Crystal record: Sr2Sn3O8 (C2/m)

Sr2Sn3O8 was modelled from Ba2Sn3O8 (C2/m; itself a constructed crystal) by replacing Ba by Sr.

How was it computed?
The geometry is from r2SCAN (VASP, 520 eV cutoff) under symmetry constraints. Single-point runs followed with the hybrid HSE06 (VASP). Values from PBEsol (VASP) follow a separate relaxation.

Computing times, on virtual CPUs of a shared Intel Xeon server
Method | k-points | One run
r2SCAN (VASP) | 5×5×5 | 3.9 min on 4 CPUs
PBEsol (VASP) | 5×5×5 | 3.4 min on 2 CPUs
LAK (VASP) | 5×5×5 | 2.4 min on 6 CPUs
HSE06 (VASP) | 3×3×3 | 7.6 min on 16 CPUs
HSE06+BSE (VASP) | 4×4×5 | 17 min on 16 CPUs
One run is the wall time to compute the 13-atom cell from scratch, at fixed geometry with those k-points, plus any analysis of its bands, orbitals and charges, which differs between methods. The time of a method with +BSE in its name includes its semilocal bands and screening, but not the run whose gap it borrows.

Optical values are for the mean permittivity over polarisations, from direct transitions, broadened by 0.1 eV or more, and lack excitons, local fields and phonons. They have a k-mesh of their own (8×8×8), which can leave them a few per cent off. For HSE06 they come from the transitions of r2SCAN, all moved by the difference between the direct gaps, which can jump by a few tenths of an eV where that gap changes its k-point or its bands. The onset of absorption is not the band gap. In tests on known crystals, it was typically 23% too low in PBEsol and 8% too low in r2SCAN, but 9% too high with the hybrid HSE06. In tests on transparent crystals, the index at 589 nm was typically 11% too high in PBEsol and 6% too high in r2SCAN, and 3 or 4% off with the hybrid HSE06.

What does the calculation predict?
Band gap (eV): r2SCAN gives 3.03, HSE06 gives 4.07, PBEsol gives 2.39
Formation energy (eV/atom): r2SCAN gives −2.353, PBEsol gives −2.221
Volume per atom (Å³): r2SCAN gives 15.03, PBEsol gives 14.94
Onset of strong absorption (10 per μm), in eV: r2SCAN gives 4.51, HSE06 gives 5.30, PBEsol gives 3.89
Reflectance at 589 nm (%): r2SCAN gives 9.6, HSE06 gives 8.4, PBEsol gives 11.9

In r2SCAN the gap is indirect; the valence edge is mainly O p; the conduction edge is mainly Sn s and O s. Excitons were added by the Bethe-Salpeter equation (HSE06+BSE, in VASP), on r2SCAN bands moved rigidly to the gap of HSE06. The equation's k-mesh and limited bands can put its refractive index 5% off, or 10% near the absorption edge. HSE06's gap is often 1 to 3 eV too narrow in a wide-gap crystal, and about 1 eV in a thin film, which puts the excitons too low by as much, and an index up to 15% too high. In HSE06+BSE, the mean refractive index at 589 nm is 1.95.

What is known of its stability?
At 0 K, the machine-learned potential MACE-MPA-0 finds no imaginary vibration in a supercell of 26 atoms.

Where are the atoms?
data_Sr2Sn3O8
_symmetry_space_group_name_H-M 'C2/m'
_symmetry_Int_Tables_number 12
_cell_length_a 11.945
_cell_length_b 6.445
_cell_length_c 5.416
_cell_angle_alpha 90
_cell_angle_beta 110.44
_cell_angle_gamma 90
loop_
_atom_site_label
_atom_site_fract_x
_atom_site_fract_y
_atom_site_fract_z
O1 0.0965 0 0.4085
O2 0.393 0 0.5374
O3 0.3987 0.2818 0.1083
Sn1 0 0 0
Sn2 0 0.2609 0.5
Sr1 0.7197 0 0.1615